Relaxed structures: Fm-3m Rh(110) on I-42d CuBS2(110)

9 cells of Rh(110) on 3 of CuBS2(110), with [3-3-2] along [001]; the film is strained by +4.0% and −0.2% in the plane and −0.7% along its normal. The learned potential PET-MAD placed the film on the substrate, for up to three pairs of terminations. DFT then relaxed up to 6 Å on each side of the interface, with the rest of the substrate held and the rest of the film rigid, and the same atoms of each slab alone.

The interface (B33Cu33Rh81S66), relaxed in r2SCAN+rVV10:
213
Lattice="-7.1041 5.5453 0 -2.9409 -11.0907 0 0 0 44.8" pbc="T T F"
S -8.274 -4.948 7.285
S -2.558 -4.948 7.285
S -3.946 0.598 7.285
S -4.238 -7.499 7.91
S -5.626 -1.954 7.91
S -7.014 3.591 7.91
Cu -7.632 -2.986 8.073
Cu -1.916 -2.986 8.073
Cu -3.304 2.559 8.073
B -9.626 -5.634 8.216
B -3.91 -5.634 8.216
B -5.297 -0.088 8.216
S -3.762 -10.306 9.312
Cu -7.392 -5.516 9.313
Cu -1.675 -5.516 9.313
S -5.149 -4.761 9.312
Cu -3.063 0.029 9.313
S -6.537 0.784 9.312
B -3.608 -8.367 9.508
B -4.995 -2.822 9.508
B -6.383 2.723 9.508
S -8.883 -2.219 9.732
S -3.167 -2.219 9.732
S -4.555 3.326 9.732
S -4.63 -7.793 11.084
S -6.018 -2.248 11.084
S -7.405 3.298 11.084
B -6.489 -8.313 11.282
Cu -4.325 -5.571 11.284
B -7.877 -2.768 11.282
B -2.16 -2.768 11.282
Cu -5.713 -0.026 11.284
Cu -7.101 5.52 11.284
S -7.957 -4.705 11.435
S -2.241 -4.705 11.435
S -3.629 0.84 11.435
S -7.267 -7.478 12.844
S -8.654 -1.933 12.844
S -2.938 -1.933 12.844
Cu -3.635 -8.318 13.03
B -7.187 -5.545 13.03
B -1.47 -5.545 13.03
Cu -5.022 -2.773 13.03
B -2.858 0 13.03
Cu -6.41 2.773 13.03
S -5.331 -4.999 13.216
S -6.719 0.547 13.216
S -1.002 0.547 13.216
S -8.189 -4.999 14.602
S -2.473 -4.999 14.602
S -3.861 0.547 14.602
B -4.329 -5.545 14.788
Cu -7.881 -2.773 14.788
Cu -2.164 -2.773 14.788
B -5.716 0 14.788
B 0 0 14.788
Cu -3.552 2.773 14.788
S -4.408 -7.478 14.974
S -5.796 -1.933 14.974
S -7.184 3.612 14.974
S -3.715 -10.251 16.361
S -5.102 -4.706 16.361
S -6.49 0.84 16.361
B -3.635 -8.318 16.547
Cu -7.187 -5.545 16.547
Cu -1.47 -5.545 16.547
B -5.022 -2.773 16.547
Cu -2.858 0 16.547
B -6.41 2.773 16.547
S -8.883 -2.226 16.733
S -3.167 -2.226 16.733
S -4.554 3.319 16.733
S -4.637 -7.771 18.12
S -6.025 -2.226 18.12
S -7.413 3.319 18.12
Cu -4.329 -5.545 18.306
B -7.881 -2.773 18.306
B -2.164 -2.773 18.306
Cu -5.716 0 18.306
Cu 0 0 18.306
B -3.552 2.773 18.306
S -7.96 -4.706 18.492
S -2.244 -4.706 18.492
S -3.632 0.84 18.492
S -7.267 -7.478 19.878
S -8.654 -1.933 19.878
S -2.938 -1.933 19.878
Cu -3.635 -8.318 20.064
B -7.187 -5.545 20.064
B -1.47 -5.545 20.064
Cu -5.022 -2.773 20.064
B -2.858 0 20.064
Cu -6.41 2.773 20.064
S -5.331 -4.999 20.25
S -6.719 0.547 20.25
S -1.002 0.547 20.25
S -8.195 -4.998 21.639
S -2.476 -4.985 21.635
S -3.862 0.538 21.64
Cu -6.473 -8.332 21.772
B -4.33 -5.539 21.837
Cu -7.897 -2.765 21.829
Cu -2.22 -2.765 21.849
B -5.722 -0.02 21.842
B -7.111 5.513 21.827
S -7.217 3.594 21.948
S -4.403 -7.481 21.982
S -5.81 -1.956 22.068
S -3.669 -10.269 23.431
S -6.456 0.821 23.437
B -3.588 -8.341 23.506
Cu -7.104 -5.644 23.487
S -5.036 -4.728 23.463
B -6.382 2.756 23.472
Cu -1.471 -5.489 23.588
B -5.007 -2.757 23.667
Cu -2.866 0.081 23.655
S -4.561 3.249 23.693
S -8.9 -2.157 23.768
S -3.209 -2.137 23.765
S -4.744 -7.981 25.014
S -7.413 3.452 24.977
B -7.904 -2.92 25.193
B -3.639 2.499 25.216
B -2.141 -2.612 25.316
S -6.033 -2.351 25.347
S -7.84 -4.782 25.465
S -2.157 -4.511 25.46
Cu -5.157 -5.929 25.601
Cu -3.3 -10.721 25.765
S -3.636 0.564 25.837
Cu -6.145 1.576 25.907
Rh -2.47 -1.271 26.929
Rh -5.309 -0.654 26.898
Rh -6.153 -4.099 26.993
Rh -8.823 -3.453 27.034
Rh -4.23 3.227 27.033
Rh -4.319 -8.516 27.137
Rh -7.968 0.117 27.085
Rh -6.864 3.804 27.14
Rh -3.53 -4.816 27.173
Rh -5.335 -6.364 28.349
Rh -3.367 1.032 28.264
Rh -2.644 -6.964 28.415
Rh -7.997 -5.735 28.389
Rh -1.659 -3.267 28.403
Rh -4.35 -2.661 28.378
Rh -7.045 -1.997 28.405
Rh -0.66 0.404 28.385
Rh -6.069 1.637 28.418
Rh -4.485 -8.528 29.686
Rh -3.494 -4.795 29.736
Rh -6.176 -4.193 29.667
Rh -8.903 -3.593 29.692
Rh -2.504 -1.109 29.667
Rh -5.189 -0.51 29.65
Rh -7.885 0.114 29.706
Rh -4.231 3.195 29.706
Rh -6.915 3.816 29.696
Rh -2.632 -6.969 31.035
Rh -5.324 -6.354 31.013
Rh -7.999 -5.731 31.021
Rh -1.646 -3.269 31.029
Rh -4.34 -2.646 31.025
Rh -7.037 -2.048 31.022
Rh -0.676 0.419 31.024
Rh -3.375 1.041 30.991
Rh -6.046 1.651 31.033
Rh -4.465 -8.511 32.36
Rh -3.485 -4.814 32.36
Rh -6.18 -4.198 32.36
Rh -8.874 -3.582 32.36
Rh -2.505 -1.117 32.36
Rh -5.199 -0.501 32.36
Rh -7.894 0.115 32.36
Rh -4.219 3.196 32.36
Rh -6.914 3.812 32.36
Rh -2.629 -6.971 33.645
Rh -5.324 -6.355 33.645
Rh -8.019 -5.739 33.645
Rh -1.649 -3.274 33.645
Rh -4.344 -2.658 33.645
Rh -7.039 -2.042 33.645
Rh -0.669 0.423 33.645
Rh -3.364 1.039 33.645
Rh -6.058 1.655 33.645
Rh -4.46 -8.507 35.007
Rh -3.48 -4.81 35.007
Rh -6.175 -4.194 35.007
Rh -8.87 -3.578 35.007
Rh -2.5 -1.114 35.007
Rh -5.195 -0.497 35.007
Rh -7.889 0.119 35.007
Rh -4.214 3.2 35.007
Rh -6.909 3.816 35.007
Rh -2.626 -6.969 36.36
Rh -5.321 -6.353 36.36
Rh -8.015 -5.736 36.36
Rh -1.646 -3.272 36.36
Rh -4.34 -2.656 36.36
Rh -7.035 -2.04 36.36
Rh -0.665 0.425 36.36
Rh -3.36 1.041 36.36
Rh -6.055 1.657 36.36
Rh -4.462 -8.512 37.536
Rh -3.482 -4.816 37.536
Rh -6.177 -4.199 37.536
Rh -8.871 -3.583 37.536
Rh -2.501 -1.119 37.536
Rh -5.196 -0.503 37.536
Rh -7.891 0.114 37.536
Rh -4.216 3.194 37.536
Rh -6.911 3.811 37.536

The strained slab of Fm-3m Rh(110) alone (Rh81), relaxed in r2SCAN+rVV10:
81
Lattice="-7.1041 5.5453 0 -2.9409 -11.0907 0 0 0 24" pbc="T T F"
Rh -4.475 -8.501 6.814
Rh -3.495 -4.804 6.814
Rh -6.19 -4.188 6.814
Rh -8.885 -3.572 6.814
Rh -2.515 -1.107 6.814
Rh -5.21 -0.491 6.814
Rh -7.904 0.125 6.814
Rh -4.229 3.206 6.814
Rh -6.924 3.822 6.814
Rh -2.638 -6.961 8.012
Rh -5.333 -6.345 8.012
Rh -8.028 -5.728 8.012
Rh -1.658 -3.264 8.012
Rh -4.353 -2.648 8.012
Rh -7.048 -2.032 8.012
Rh -0.678 0.433 8.012
Rh -3.373 1.049 8.012
Rh -6.067 1.665 8.012
Rh -4.476 -8.501 9.344
Rh -3.496 -4.804 9.344
Rh -6.191 -4.188 9.344
Rh -8.885 -3.572 9.344
Rh -2.515 -1.107 9.344
Rh -5.21 -0.491 9.344
Rh -7.905 0.125 9.344
Rh -4.23 3.206 9.344
Rh -6.925 3.822 9.344
Rh -2.638 -6.96 10.693
Rh -5.332 -6.344 10.693
Rh -8.027 -5.728 10.693
Rh -1.657 -3.263 10.693
Rh -4.352 -2.647 10.693
Rh -7.047 -2.031 10.693
Rh -0.677 0.434 10.693
Rh -3.372 1.05 10.693
Rh -6.067 1.666 10.693
Rh -4.476 -8.501 12.01
Rh -3.496 -4.804 12.01
Rh -6.191 -4.188 12.01
Rh -8.885 -3.572 12.01
Rh -2.515 -1.107 12.01
Rh -5.21 -0.491 12.01
Rh -7.905 0.125 12.01
Rh -4.23 3.206 12.01
Rh -6.925 3.822 12.01
Rh -2.64 -6.961 13.295
Rh -5.335 -6.345 13.295
Rh -8.03 -5.729 13.295
Rh -1.66 -3.264 13.295
Rh -4.355 -2.648 13.295
Rh -7.05 -2.032 13.295
Rh -0.68 0.433 13.295
Rh -3.374 1.049 13.295
Rh -6.069 1.665 13.295
Rh -4.471 -8.497 14.656
Rh -3.491 -4.801 14.656
Rh -6.186 -4.184 14.656
Rh -8.881 -3.568 14.656
Rh -2.511 -1.104 14.656
Rh -5.206 -0.487 14.656
Rh -7.9 0.129 14.656
Rh -4.225 3.209 14.656
Rh -6.92 3.826 14.656
Rh -2.637 -6.959 16.01
Rh -5.332 -6.343 16.01
Rh -8.026 -5.727 16.01
Rh -1.656 -3.262 16.01
Rh -4.351 -2.646 16.01
Rh -7.046 -2.03 16.01
Rh -0.676 0.435 16.01
Rh -3.371 1.051 16.01
Rh -6.066 1.667 16.01
Rh -4.473 -8.502 17.185
Rh -3.493 -4.806 17.185
Rh -6.187 -4.19 17.185
Rh -8.882 -3.573 17.185
Rh -2.512 -1.109 17.185
Rh -5.207 -0.493 17.185
Rh -7.902 0.124 17.185
Rh -4.227 3.204 17.185
Rh -6.922 3.82 17.185
